Relaxed structures: amorphous SiO2/HfO2 with an oxide layer of 75% Na and 25% Be

Each slab has the added oxide between SiO2 below and HfO2 above. Learned potentials melted, quenched and relaxed it. DFT then relaxed only its middle, for up to 12 steps.

A slab (Be2Hf24Na6O101Si24), relaxed in r2SCAN:
157
Lattice="10.5 0 0 0 10.5 0 0 0 28" pbc="T T F"
O 3.003 5.303 5.281
O 2.218 7.992 5.314
O 0.328 6.162 5.514
O 0.389 10.054 5.551
O 3.007 0.001 5.844
O 3.948 2.685 5.835
Si 1.937 6.441 5.819
O 8.006 0.011 5.972
O 9.13 8.247 6.04
Si 4.059 4.326 6.127
O 5.602 4.932 6.061
Si 1.809 9.397 6.076
O 8.254 5.712 6.279
Si 9.46 9.825 6.335
Si 9.542 6.713 6.392
Si 3.913 1.186 6.553
O 5.473 0.71 6.709
Si 6.841 5.403 7.058
Si 6.946 0.243 7.215
O 2.064 6.485 7.444
O 3.537 4.511 7.607
O 1.465 8.93 7.639
O 9.767 10.467 7.825
O 6.519 6.773 7.882
O 10.076 6.903 7.918
O 3.166 1.264 7.999
O 7.048 4.171 8.114
O 6.835 9.361 8.085
O 7.665 1.368 8.166
Si 1.074 7.456 8.279
Si 9.141 1.09 8.841
Si 6.793 7.977 8.94
O 10.055 2.446 9.077
O 5.374 1.999 9.232
Si 3.426 4.626 9.211
O 2.106 3.651 9.335
Si 4.003 1.156 9.392
Si 6.268 3.431 9.424
O 4.253 10.065 9.571
O 4.914 4.342 9.778
Si 0.614 3.384 9.901
O 0.891 7.52 9.873
O 5.498 7.879 9.907
O 3.126 6.003 10.049
O 7.991 7.719 10
O 0.046 4.899 10.163
O 9.009 0.412 10.303
O 3.045 1.457 10.649
O 7.202 3.388 10.681
Si 4.715 9.023 10.694
Si 0.361 6.321 10.857
O 0.81 2.657 11.336
O 3.449 8.263 11.42
Si 3.106 6.646 11.558
Si 8.254 7.611 11.605
O 9.552 6.634 11.747
O 5.672 9.762 11.747
Si 2.359 2.329 11.838
Si 8.934 0.123 11.897
O 3.099 3.714 12.039
O 1.523 6.459 11.983
O 8.748 9.039 12.129
Na 1.778 9.794 12.109
Na 5.529 4.072 12.166
Na 8.74 3.248 12.289
O 7.635 0.883 12.523
O 7.157 7.02 12.616
O 10.237 0.58 12.676
O 3.881 6.017 12.809
Si 6.144 0.323 12.893
O 5.138 1.565 12.981
O 2.366 1.404 13.15
Be 3.102 4.61 13.273
Na 0.244 6.791 13.884
O 6.769 4.883 14.092
Si 6.906 6.496 14.179
O 1.971 5.091 14.333
O 1.376 9.47 14.316
O 6.153 10.022 14.29
O 4.21 4.066 14.406
Hf 0.632 1.014 14.455
O 10.415 2.931 14.539
Hf 4.219 1.983 14.729
O 5.527 7.262 14.69
Be 5.792 4.138 15.149
O 8.174 6.923 15.141
Hf 3.781 5.967 15.282
O 2.219 2.112 15.619
Na 8.297 2.506 15.592
O 5.899 2.618 15.586
O 3.145 8.006 15.61
Hf 4.992 9.121 15.609
Si 1.617 8.751 15.749
O 9.783 0.434 15.752
Hf 1.093 3.962 15.819
O 4.042 0.345 15.916
O 0.475 7.606 16.019
O 5.451 5.258 16.298
O 9.942 4.977 16.683
O 2.611 5.319 16.717
Hf 9.212 6.947 16.827
O 1.627 9.884 16.893
O 5.927 8.934 17.271
O 9.399 2.296 17.546
Hf 2.509 1.123 17.631
O 8.954 8.826 17.585
Hf 9.695 0.332 17.736
O 1.554 3.137 17.746
Na 6.006 1.785 18.007
Hf 5.878 4.974 18.244
O 4.5 3.601 18.276
O 7.699 6.79 18.415
O 7.734 4.181 18.525
Hf 9.678 3.928 18.576
Hf 2.725 4.596 18.587
O 7.833 0.315 18.721
O 4.056 0.919 18.715
Hf 7.199 8.834 18.685
O 0.844 0.829 18.778
O 4.308 6.12 18.813
O 0.787 5.389 18.902
O 2.585 2.511 20.403
O 6.082 2.512 20.4
O 9.583 2.513 20.401
O 2.586 7.759 20.387
O 6.089 7.762 20.386
O 9.592 7.759 20.384
O 2.589 5.229 20.586
O 6.087 5.232 20.579
O 9.588 5.231 20.584
O 2.587 10.484 20.591
O 6.086 10.486 20.595
O 9.589 10.485 20.588
Hf 0.837 1.1 20.882
Hf 4.336 1.101 20.887
Hf 7.838 1.101 20.884
Hf 0.839 6.346 20.867
Hf 4.338 6.348 20.865
Hf 7.838 6.35 20.865
Hf 2.588 3.764 21.985
Hf 6.087 3.768 21.98
Hf 9.585 3.765 21.983
Hf 2.587 9.008 21.975
Hf 6.088 9.01 21.976
Hf 9.589 9.008 21.972
O 0.837 7.71 22.343
O 4.341 7.716 22.338
O 7.84 7.717 22.338
O 0.833 2.466 22.357
O 4.338 2.469 22.36
O 7.835 2.471 22.356
O 0.837 4.909 22.4
O 4.339 4.913 22.401
O 7.834 4.915 22.399
O 0.837 10.153 22.404
O 4.334 10.156 22.41
O 7.84 10.157 22.405

A slab (Be2Hf24Na6O101Si24), relaxed in r2SCAN:
157
Lattice="10.5 0 0 0 10.5 0 0 0 28" pbc="T T F"
O 7.656 1.917 5.428
O 2.867 2.865 5.393
O 5.545 3.432 5.359
O 0.218 3.483 5.355
O 0.972 0.906 5.491
O 0.403 8.743 5.548
O 8.999 10.304 5.548
O 10.279 6.094 5.665
O 8.203 4.44 5.764
Si 1.363 2.436 5.881
Si 7.058 3.302 5.976
Si 9.795 4.607 6.115
O 2.228 7.192 6.078
Si 0.024 10.211 6.069
Si 4.264 2.882 6.239
Si 7.805 0.562 6.293
Si 0.621 7.326 6.288
O 6.435 10.212 6.289
O 4.045 9.175 6.538
O 4.459 1.349 6.768
Si 3.308 7.849 7.086
Si 5.028 10.358 7.071
O 4.31 6.599 7.376
O 1.403 2.57 7.503
O 6.815 3.069 7.547
O 4.238 3.925 7.496
O 10.083 4.404 7.727
O 0.079 10.281 7.707
O 8.265 0.832 7.838
O 2.075 5.135 7.908
O 0.199 7.421 7.873
Si 3.682 5.298 8.13
Si 1.043 3.939 8.303
O 2.537 8.238 8.475
O 5.268 10.115 8.65
Si 9.358 0.05 8.759
O 8.255 6.594 8.964
Si 9.554 7.59 9.035
Si 6.545 3.088 9.13
O 8.826 9.056 9.093
O 6.408 4.702 9.343
Si 3.746 9.381 9.379
O 5.428 2.053 9.465
O 3.95 5.605 9.677
O 0.836 3.707 9.891
Si 7.292 5.846 10.026
O 3.29 0.179 10.14
O 9.698 0.781 10.147
O 7.79 2.75 10.208
Be 4.207 1.612 10.382
Na 6.655 0.332 10.53
O 3.25 2.819 10.464
O 10.228 7.344 10.484
O 4.193 8.251 10.471
Si 4.534 6.681 10.711
O 6.163 6.735 10.797
Si 1.825 3.039 11.029
O 8.239 5.175 11.177
Si 0.035 0.562 11.547
O 0.7 9.582 11.47
Si 8.083 3.578 11.585
O 1.151 1.718 11.691
Na 0.007 5.339 11.66
O 5.128 1.458 11.898
Si 0.014 8.132 11.923
O 3.745 6.255 12.05
O 1.852 4.224 12.193
Na 2.766 8.974 12.317
O 9.389 3.233 12.415
O 6.768 3.542 12.554
O 1.044 7.246 12.717
Si 3.141 4.968 12.834
O 9.165 8.421 12.76
O 9.644 0.597 12.896
Si 5.403 2.713 12.923
O 4.293 3.876 13.013
Be 5.327 0.53 13.288
O 6.637 10.021 13.441
O 4.147 10.078 13.678
Na 7.037 5.614 14.082
Hf 8.515 9.692 14.235
O 5.426 1.856 14.263
Hf 9.62 2.294 14.317
O 2.744 5.489 14.325
O 5.086 6.862 14.25
Hf 5.369 8.852 14.597
Na 0.62 7.178 14.94
Na 3.229 1.365 14.953
Si 3.702 6.576 15.046
O 8.558 0.948 15.145
O 8.671 3.834 15.098
O 2.993 8.055 15.124
O 7.321 8.213 15.148
O 0.73 2.188 15.493
O 9.737 8.933 15.892
O 9.495 6.087 16.504
O 4.971 9.376 16.489
O 4.001 6.243 16.576
O 6.872 5.79 16.771
Hf 8.119 4.242 16.925
Hf 8.203 7.641 16.884
O 3.189 2.271 17.065
Hf 2.942 8.619 17.104
O 6.638 2.967 17.205
O 1.716 10.161 17.242
Hf 1.231 2.286 17.4
O 1.487 7.375 17.429
O 1.2 4.221 17.639
O 7.949 9.793 17.569
Hf 10.269 9.702 17.742
Hf 4.918 2.608 18.009
Hf 0.283 5.894 18.068
Hf 5.318 6.223 18.071
O 10.149 1.092 18.237
Hf 6.1 9.636 18.187
O 6.716 7.715 18.298
O 9.572 7.852 18.525
O 4.8 0.718 18.594
O 4.467 4.459 18.612
O 9.217 4.49 18.57
O 4.208 7.961 18.583
O 0.331 2.622 20.206
O 5.58 2.621 20.205
O 0.332 6.123 20.208
O 5.582 6.123 20.207
O 0.332 9.621 20.206
O 5.582 9.621 20.207
O 3.053 2.62 20.401
O 8.303 2.619 20.4
O 3.053 6.118 20.402
O 8.304 6.119 20.402
O 3.054 9.617 20.402
O 8.303 9.619 20.402
Hf 4.166 0.869 20.689
Hf 9.417 0.869 20.689
Hf 4.167 4.368 20.69
Hf 9.418 4.368 20.69
Hf 4.168 7.869 20.691
Hf 9.418 7.87 20.69
Hf 1.581 2.617 21.79
Hf 6.83 2.617 21.79
Hf 1.581 6.117 21.793
Hf 6.832 6.117 21.792
Hf 1.582 9.616 21.792
Hf 6.831 9.617 21.79
O 0.285 0.871 22.163
O 2.727 0.867 22.212
O 5.535 0.872 22.163
O 7.977 0.867 22.213
O 0.285 4.371 22.164
O 2.727 4.367 22.216
O 5.536 4.371 22.162
O 7.977 4.367 22.214
O 0.285 7.873 22.166
O 2.726 7.865 22.215
O 5.535 7.871 22.166
O 7.976 7.867 22.214

A slab (Be2Hf24Na6O101Si24), relaxed in r2SCAN:
157
Lattice="10.5 0 0 0 10.5 0 0 0 28" pbc="T T F"
O 1.528 5.65 5.354
O 10.086 7.745 5.453
O 7.409 8.107 5.541
O 4.692 8.739 5.494
O 2.846 0.21 5.602
O 0.362 1.265 5.629
O 2.357 2.89 5.555
O 3.949 4.829 5.979
Si 0.961 7.053 6.035
O 2.122 8.178 5.973
O 8.904 10.155 6.023
Si 1.901 1.433 6.117
Si 2.369 4.428 6.108
Si 8.849 8.543 6.174
Si 3.306 9.261 6.201
O 8.444 2.309 6.254
O 6.804 4.389 6.267
Si 5.981 8.136 6.305
Si 9.491 1.085 6.474
Si 5.364 5.053 6.748
O 5.612 6.641 6.788
Si 8.04 3.655 7.078
O 9.398 4.539 7.33
O 1.598 4.3 7.564
O 0.579 6.617 7.552
O 6.166 9.104 7.612
O 1.927 1.31 7.75
O 8.875 8.168 7.748
O 3.611 9.394 7.8
O 9.86 1.13 8.062
Si 0.256 5.11 8.068
O 5.057 4.369 8.179
O 7.438 3.297 8.555
Si 4.966 9.235 8.691
Si 0.757 1.27 8.866
Si 6.1 3.811 9.284
Si 8.439 8.198 9.314
O 4.479 7.899 9.506
O 5.116 0 9.641
O 0.399 5.172 9.671
O 1.002 10.387 9.695
O 5.354 2.541 9.875
O 9.047 6.854 9.934
O 6.925 8.047 9.943
O 8.907 9.627 9.941
O 0.848 2.415 10.028
Na 2.998 5.003 10.032
O 0.921 7.773 10.178
O 6.533 4.913 10.338
Si 5.604 1.142 10.63
Si 10.484 6.508 10.597
Si 1.306 9.227 10.781
O 7.178 0.899 10.882
Si 3.874 7.939 11.041
Na 8.986 2.83 11.072
O 2.881 9.237 11.123
Si 8.295 10.295 11.3
O 3.282 6.579 11.536
Si 1.377 2.67 11.626
O 2.95 3.199 11.576
Si 6.64 7.958 11.575
O 5.172 8.541 11.895
O 9.347 0.748 12.045
O 4.816 1.369 12.011
Si 6.783 4.92 11.978
O 10.416 6.175 12.118
O 7.747 9.021 12.16
O 0.526 9.368 12.208
O 0.337 3.628 12.321
O 6.726 6.529 12.305
O 5.468 4.015 12.438
O 8.217 4.4 12.399
O 1.378 1.276 12.479
Si 4.291 2.858 12.552
Be 9.821 4.88 12.91
Si 0.158 0.279 12.957
Na 1.882 6.221 13.416
Na 4.569 10.133 13.702
O 3.899 2.65 14.056
O 10.087 5.147 14.437
Na 8.139 8.506 14.407
O 10.282 0.224 14.473
O 6.57 10.213 14.499
Na 1.185 3.3 14.687
O 3.028 4.881 14.903
Be 4.18 3.862 14.987
O 5.305 3.977 16.055
O 8.118 6.838 16.244
O 4.418 9.314 16.193
Hf 6.573 0.145 16.298
Hf 9.934 5.705 16.28
O 1.251 6.891 16.297
O 8.525 9.475 16.31
O 8.252 1.481 16.392
O 1.452 1.627 16.37
O 1.332 9.593 16.418
O 4.764 1.34 16.46
Hf 10.069 0.264 16.568
O 4.749 6.507 16.611
Hf 2.811 5.599 16.73
Hf 3.046 0.145 16.855
O 8.49 4.367 16.858
Hf 6.578 5.439 16.893
O 0.857 4.407 16.974
O 6.483 9.215 17.828
Hf 4.883 2.787 17.858
O 3.191 3.979 17.878
Hf 4.734 8.13 17.861
Hf 1.221 8.206 17.941
Hf 8.307 8.194 17.884
Hf 8.146 2.72 17.953
Hf 1.446 2.801 17.966
O 10.047 9.433 18.208
O 10.059 1.789 18.28
O 6.468 4.035 18.303
O 9.986 6.822 18.283
O 3.026 9.32 18.34
O 3.075 1.522 18.435
O 6.535 1.51 18.395
O 2.916 6.827 18.408
O 6.596 6.773 18.42
O 1.278 2.715 20.059
O 4.779 2.713 20.061
O 8.281 2.716 20.061
O 1.281 7.963 20.059
O 4.78 7.963 20.056
O 8.279 7.965 20.059
O 1.286 0.188 20.257
O 4.782 0.187 20.257
O 8.281 0.189 20.255
O 1.283 5.437 20.255
O 4.782 5.436 20.256
O 8.281 5.438 20.254
Hf 3.034 1.302 20.547
Hf 6.532 1.302 20.546
Hf 10.033 1.302 20.544
Hf 3.032 6.551 20.543
Hf 6.532 6.552 20.542
Hf 10.032 6.552 20.541
Hf 1.282 3.965 21.644
Hf 4.782 3.966 21.646
Hf 8.282 3.966 21.644
Hf 1.283 9.215 21.643
Hf 4.781 9.214 21.643
Hf 8.281 9.216 21.643
O 3.03 2.674 22.016
O 6.532 2.673 22.016
O 10.032 2.67 22.016
O 3.034 7.923 22.013
O 6.53 7.922 22.013
O 10.03 7.92 22.014
O 3.032 5.115 22.073
O 6.532 5.114 22.07
O 10.032 5.111 22.067
O 3.032 10.364 22.075
O 6.532 10.363 22.071
O 10.032 10.36 22.067

A slab (Be2Hf24Na6O101Si24), relaxed in r2SCAN:
157
Lattice="10.5 0 0 0 10.5 0 0 0 28" pbc="T T F"
O 2.196 9.582 5.213
O 3.457 1.497 5.352
O 4.907 9.695 5.372
O 2.229 6.995 5.498
O 3.56 4.339 5.595
O 10.252 8.343 5.728
Si 3.481 10.419 5.783
Si 1.383 8.343 5.932
O 7.583 8.795 5.983
Si 3.714 2.834 6.282
Si 2.72 5.62 6.262
Si 6.082 9.27 6.448
O 10.402 2.577 6.493
O 9.355 0.16 6.568
O 1.267 4.969 6.582
Si 9.071 9.065 6.639
O 5.261 2.635 6.802
O 6.335 0.138 7.263
Si 9.438 1.567 7.349
Si 0.986 3.529 7.257
O 5.471 8.047 7.312
O 2.467 2.821 7.379
O 3.37 10.364 7.424
O 7.912 2.169 7.502
O 3.667 6.087 7.508
O 1.453 8.596 7.538
Si 6.341 1.71 7.618
O 9.073 8.654 8.228
Si 4.519 7.212 8.321
Si 2.511 9.425 8.441
O 0.241 3.894 8.63
O 10.253 1.353 8.743
O 9.43 6.233 8.968
O 3.45 8.221 9.032
O 5.828 1.508 9.204
O 5.535 6.616 9.392
O 1.693 10.228 9.533
Si 9.218 7.745 9.55
Si 9.928 4.836 9.652
Si 0.849 1.093 9.902
Na 3.794 3.413 9.915
O 5.969 4.02 9.875
O 7.762 7.931 10.278
O 1.88 2.178 10.367
O 8.665 4.106 10.373
O 10.447 8.088 10.614
Si 5.633 0.919 10.691
Si 6.405 7.116 10.659
O 4.442 10.274 10.708
O 0.52 5.194 10.78
Si 7.085 4.332 10.889
O 10.301 0.64 11.091
O 6.959 0.294 11.397
O 6.959 5.87 11.528
O 5.316 7.917 11.549
O 2.612 8.477 11.451
O 5.015 2.056 11.745
Si 4.127 9.007 11.725
Si 1.064 8.172 11.829
Na 2.983 1.179 12.043
O 7.076 3.463 12.301
Si 0.718 5.237 12.37
Na 9.114 2.773 12.539
Si 10.385 0.305 12.647
O 1.823 4.084 12.743
O 1.127 6.785 12.68
O 0.651 9.39 12.861
Si 7.282 0.047 13.014
Si 5.893 2.64 13.067
O 8.888 0.294 13.219
O 9.919 4.85 13.217
O 4.22 9.521 13.249
O 0.703 1.577 13.284
O 6.844 9.136 13.595
O 6.506 1.287 13.732
Si 1.608 2.858 13.82
Na 7.002 6.649 14.023
Be 5.399 8.795 14.049
O 3.023 2.215 14.184
O 5.167 3.513 14.181
O 8.711 2.847 14.865
Be 3.897 3.276 15.001
Na 3.131 10.457 14.989
O 5.146 7.718 15.079
O 1.019 3.502 15.155
Hf 9.615 4.482 15.209
O 8.647 6.232 15.573
O 3.493 3.736 16.468
O 7.13 0.561 16.57
Hf 8.494 1.958 16.746
O 10.486 1.127 16.753
O 3.148 1.177 16.833
Na 5.338 2.097 16.843
O 10.409 8.905 16.834
O 3.304 9.031 16.797
O 7.157 3.428 16.951
O 10.066 3.67 17.034
Hf 4.985 7.642 17.039
Hf 8.83 7.522 17.138
O 6.972 8.342 17.093
Hf 1.576 2.323 17.165
Hf 1.662 7.888 17.269
O 0.314 6.379 17.386
O 3.119 6.543 17.604
O 5.494 5.804 17.69
Hf 3.668 4.706 18.204
Hf 6.92 10.088 18.347
O 8.465 6.027 18.422
Hf 10.339 10.33 18.447
Hf 3.486 10.41 18.442
Hf 6.935 4.587 18.479
O 5.253 0.726 18.571
O 8.625 0.856 18.588
Hf 10.199 4.866 18.576
O 1.726 3.84 18.683
O 1.581 0.982 18.763
O 5.057 8.745 18.83
O 1.629 8.832 18.935
O 8.79 8.815 18.899
O 5.167 3.598 18.976
O 8.683 3.572 19.073
O 3.424 4.754 20.601
O 6.926 4.756 20.6
O 10.425 4.755 20.599
O 3.421 10.002 20.581
O 6.923 10.003 20.583
O 10.424 10.003 20.582
O 3.429 2.229 20.79
O 6.928 2.232 20.792
O 10.426 2.232 20.79
O 3.426 7.477 20.784
O 6.925 7.477 20.783
O 10.425 7.477 20.782
Hf 1.677 3.346 21.086
Hf 5.177 3.346 21.087
Hf 8.676 3.348 21.086
Hf 1.675 8.594 21.066
Hf 5.176 8.594 21.066
Hf 8.676 8.593 21.066
Hf 3.427 0.756 22.169
Hf 6.927 0.757 22.17
Hf 10.426 0.757 22.169
Hf 3.425 6.014 22.18
Hf 6.925 6.014 22.18
Hf 10.425 6.013 22.179
O 1.677 9.969 22.534
O 5.174 9.968 22.533
O 8.678 9.966 22.534
O 1.677 1.907 22.606
O 5.178 1.906 22.608
O 8.677 1.906 22.608
O 1.673 4.722 22.555
O 5.175 4.722 22.555
O 8.674 4.722 22.555
O 1.674 7.163 22.599
O 5.175 7.164 22.601
O 8.675 7.163 22.601

A slab (Be2Hf24Na6O101Si24), relaxed in r2SCAN:
157
Lattice="10.5 0 0 0 10.5 0 0 0 28" pbc="T T F"
O 2.8 1.732 5.135
O 3.78 4.45 5.228
O 2.109 9.531 5.367
O 5.702 6.305 5.483
O 2.849 6.98 5.56
Si 3.501 2.99 5.917
Si 4.111 5.93 5.879
O 8.087 7.658 5.953
Si 2.239 0.499 6.066
Si 1.842 8.138 6.209
O 0.204 7.961 6.265
O 4.866 2.257 6.407
O 8.111 5.045 6.356
Si 7.133 6.383 6.355
O 0.777 1.049 6.492
O 9.102 10.183 6.471
Si 9.228 8.556 6.723
O 8.94 2.442 6.78
Si 9.775 1.052 7.08
O 2.535 3.349 7.182
O 3.264 0.193 7.347
Si 8.142 3.76 7.381
O 4.159 5.885 7.503
O 6.579 3.515 7.659
O 2.259 8.384 7.778
Si 5.511 2.351 7.882
O 6.653 6.576 7.897
O 4.837 8.443 7.911
Si 3.508 9.333 8.241
Si 5.133 6.892 8.346
O 8.918 8.432 8.313
O 6.283 1.079 8.527
O 9.939 0.973 8.7
Si 2.794 3.078 8.751
O 8.663 4.085 8.892
O 4.367 2.756 8.95
O 1.976 1.778 9.243
O 2.528 4.451 9.619
Si 0.456 1.608 9.845
O 3.619 9.675 9.812
O 5.059 6.732 9.937
Si 8.639 8.588 9.866
Si 6.879 0.776 9.996
O 0.128 3.203 9.95
O 7.928 10.036 10.145
Si 7.917 3.66 10.312
O 7.742 2.052 10.504
O 6.442 4.312 10.524
O 10.184 5.834 10.502
O 7.572 7.55 10.525
O 10.126 8.415 10.563
O 5.614 0.624 10.951
Si 10.404 4.314 11.056
Si 2.517 5.129 11.093
O 2 6.725 11.06
Si 6.052 7.356 11.092
O 0.28 0.872 11.203
Si 0.376 7.098 11.223
Si 4.44 10.006 11.227
O 8.885 4.013 11.611
O 5.376 8.696 11.607
O 3.958 4.798 11.793
Si 5.605 4.699 11.878
O 1.278 4.413 11.953
Na 8.999 0.171 12.185
Na 1.456 9.892 12.18
O 6.064 6.226 12.264
O 3.48 10.459 12.354
O 0.072 7.341 12.79
O 6.058 3.706 13.064
O 7.123 0.292 13.68
O 10.434 9.772 13.891
Hf 7.129 2.212 13.999
Si 10.001 8.207 14.084
O 8.387 8.019 14.226
Na 3.652 0.719 14.377
O 9.017 2.259 14.578
Na 4.753 5.34 14.916
O 4.89 9.467 14.932
O 3.227 7.146 15.142
Hf 7.076 9.345 15.112
O 0.265 7.465 15.305
Hf 10.166 0.789 15.361
O 1.726 1.034 15.541
O 5.923 2.271 15.482
Na 9.287 5.514 15.647
Si 4.314 8.197 15.724
O 5.854 7.497 15.925
O 8.792 10.055 15.965
Hf 1.639 6.965 16.612
O 0.855 5.175 16.857
O 6.562 10.093 17.012
O 7.568 5.134 17.231
O 3.487 8.513 17.17
O 4.038 0.771 17.312
Hf 5.95 1.541 17.33
O 4.487 5.604 17.25
O 0.035 1.225 17.374
Hf 2.091 1.386 17.47
O 7.833 2.114 17.748
Hf 6.278 6.645 17.752
O 0.449 7.627 18.023
O 8.188 7.771 18.132
O 2.386 3.2 18.22
Be 9.293 1.639 18.32
Be 9.565 7.078 18.425
O 5.594 3.116 18.529
Hf 4.187 9.71 18.733
Hf 7.662 3.913 18.774
Hf 0.637 4.494 18.755
Hf 4.051 4.463 18.771
Hf 7.483 9.546 18.782
Na 0.371 9.643 18.756
O 9.631 3.135 18.915
O 5.708 8.282 18.867
O 2.361 0.155 19.125
O 9.019 0.307 19.235
O 9.469 5.706 19.203
O 5.829 0.375 19.273
O 2.344 5.565 19.29
O 5.921 5.468 19.356
O 0.575 4.354 20.923
O 4.075 4.353 20.92
O 7.575 4.352 20.922
O 0.574 9.603 20.92
O 4.076 9.601 20.92
O 7.575 9.602 20.921
O 0.575 1.63 21.117
O 4.076 1.629 21.116
O 7.576 1.63 21.118
O 0.577 6.881 21.114
O 4.076 6.88 21.118
O 7.577 6.879 21.117
Hf 2.324 0.517 21.402
Hf 5.826 0.516 21.405
Hf 9.324 0.518 21.405
Hf 2.325 5.767 21.405
Hf 5.825 5.767 21.405
Hf 9.326 5.767 21.405
Hf 0.576 3.103 22.506
Hf 4.076 3.103 22.503
Hf 7.575 3.104 22.506
Hf 0.576 8.352 22.503
Hf 4.076 8.353 22.505
Hf 7.577 8.352 22.504
O 2.325 1.956 22.928
O 5.825 1.957 22.929
O 9.326 1.958 22.93
O 2.329 4.397 22.877
O 5.821 4.398 22.878
O 9.322 4.399 22.88
O 2.324 7.207 22.93
O 5.826 7.207 22.93
O 9.328 7.206 22.93
O 2.324 9.648 22.876
O 5.825 9.647 22.878
O 9.324 9.647 22.878

A slab (Be2Hf24Na6O101Si24), relaxed in r2SCAN:
157
Lattice="10.5 0 0 0 10.5 0 0 0 28" pbc="T T F"
O 2.996 5.014 5.089
O 5.246 6.572 5.429
O 5.366 3.873 5.49
Si 4.455 5.193 5.792
O 7.318 8.254 6.024
O 0.257 4.085 6.053
O 7.016 1.911 6.228
Si 1.819 4.564 6.156
O 10.146 8.079 6.378
Si 5.887 7.631 6.514
O 3.101 0.407 6.61
Si 5.922 2.995 6.75
O 2.465 3.141 6.677
O 1.563 6.036 6.82
O 4.772 8.794 6.767
Si 8.675 8.676 6.862
O 8.685 10.321 6.911
O 2.119 8.527 7.196
Si 8.118 1.306 7.262
Si 0.922 7.451 7.259
Si 3.418 9.474 7.343
Si 3.167 1.871 7.358
O 9.255 2.443 7.373
O 4.248 5.209 7.45
O 4.739 2.2 7.506
Si 10.026 3.853 7.507
O 6.521 4.073 7.841
O 9.201 5.213 7.907
O 6.17 6.789 7.888
O 8.483 7.932 8.287
Si 5.619 5.339 8.36
O 7.323 1.287 8.677
O 0.644 3.569 8.661
O 2.486 1.594 8.813
Si 9.276 6.598 8.806
O 0.328 7.123 8.752
O 3.622 9.763 8.946
Si 2.688 0.336 9.838
O 5.401 5.44 9.937
O 1.179 10.186 9.934
Si 7.841 1.266 10.204
Si 0.257 3.047 10.225
O 9.55 1.239 10.252
O 8.936 6.541 10.376
O 9.317 9.087 10.384
O 9.485 3.895 10.805
Si 10.335 10.275 10.781
O 6.762 7.645 10.881
O 7.282 0.01 10.964
O 7.294 2.607 10.968
Si 8.396 7.929 11.082
Na 5.082 9.434 11.056
O 3.429 0.54 11.2
O 1.3 2.513 11.211
Si 6.084 6.18 11.226
Si 8.121 3.816 11.718
O 7.207 5.14 11.722
Na 4.896 2.011 11.91
O 4.931 6.416 12.295
O 0.112 10.149 12.369
Be 7.244 0.085 12.51
O 8.56 8.173 12.666
O 5.811 0.236 12.888
Na 1.975 0.969 13.044
O 8.314 3.484 13.262
O 8.435 0.075 13.444
Si 9.682 9.196 13.448
O 0.308 7.867 13.501
O 2.873 6.941 13.725
Si 4.506 6.95 13.805
O 4.987 8.484 13.879
Si 5.21 10.075 14.228
O 3.814 0.343 14.463
Si 1.543 7.5 14.499
Si 7.883 3.406 14.866
O 5.066 5.918 14.887
Na 9.196 6.503 14.959
O 9.601 9.389 15.097
O 6.578 2.429 15.167
Na 2.985 4.655 15.16
O 1.805 8.858 15.341
O 9.058 2.399 15.409
O 7.591 4.881 15.449
O 6.382 10.117 15.355
Hf 8.255 0.535 15.486
O 1.124 6.236 15.453
Be 3.129 0.922 15.688
O 1.823 1.741 15.66
Hf 5.971 5.508 16.819
O 4.153 0.928 16.916
O 4.595 3.989 16.898
Hf 0.578 9.172 16.887
O 9.76 0.408 17.001
Hf 5.755 2.229 17.098
O 1.965 4.118 17.07
O 9.843 7.462 17.078
Hf 0.8 2.365 17.221
O 10.027 4.143 17.206
O 4.922 7.195 17.183
Na 5.739 9.306 17.307
O 7.267 0.961 17.432
Hf 0.848 5.853 17.497
O 1.659 0.091 17.807
O 1.849 7.769 17.764
O 6.953 3.643 17.868
O 7.546 6.048 18.071
Hf 3.366 4.018 18.639
Hf 8.685 4.159 18.638
O 7.512 9.14 18.606
Hf 8.691 0.305 18.723
Hf 3.292 0.61 18.735
Hf 3.606 7.337 18.666
Hf 8.665 7.564 18.706
O 2.103 2.354 18.822
O 9.64 2.256 19.041
O 2.262 5.69 18.961
O 4.738 2.23 19.084
O 4.269 9.284 19.104
O 10.032 9.25 19.13
O 4.768 5.588 19.164
O 9.95 5.8 19.183
O 3.502 0.502 20.813
O 8.753 0.502 20.802
O 3.504 3.981 20.811
O 8.754 3.979 20.803
O 3.516 7.49 20.808
O 8.767 7.49 20.798
O 0.783 0.493 21.008
O 6.031 0.492 21.007
O 0.784 3.986 21.009
O 6.032 3.986 21.007
O 0.794 7.489 20.999
O 6.042 7.49 20.995
Hf 4.915 2.24 21.298
Hf 10.167 2.238 21.292
Hf 4.928 5.739 21.289
Hf 10.18 5.737 21.285
Hf 4.927 9.24 21.291
Hf 10.18 9.239 21.283
Hf 2.257 0.49 22.399
Hf 7.51 0.491 22.391
Hf 2.259 3.985 22.398
Hf 7.51 3.986 22.391
Hf 2.265 7.488 22.392
Hf 7.517 7.489 22.383
O 1.109 2.238 22.821
O 3.553 2.241 22.78
O 6.362 2.24 22.82
O 8.804 2.24 22.771
O 1.12 5.742 22.816
O 3.561 5.738 22.762
O 6.372 5.743 22.812
O 8.812 5.738 22.754
O 1.119 9.236 22.815
O 3.561 9.241 22.763
O 6.373 9.237 22.813
O 8.812 9.242 22.752
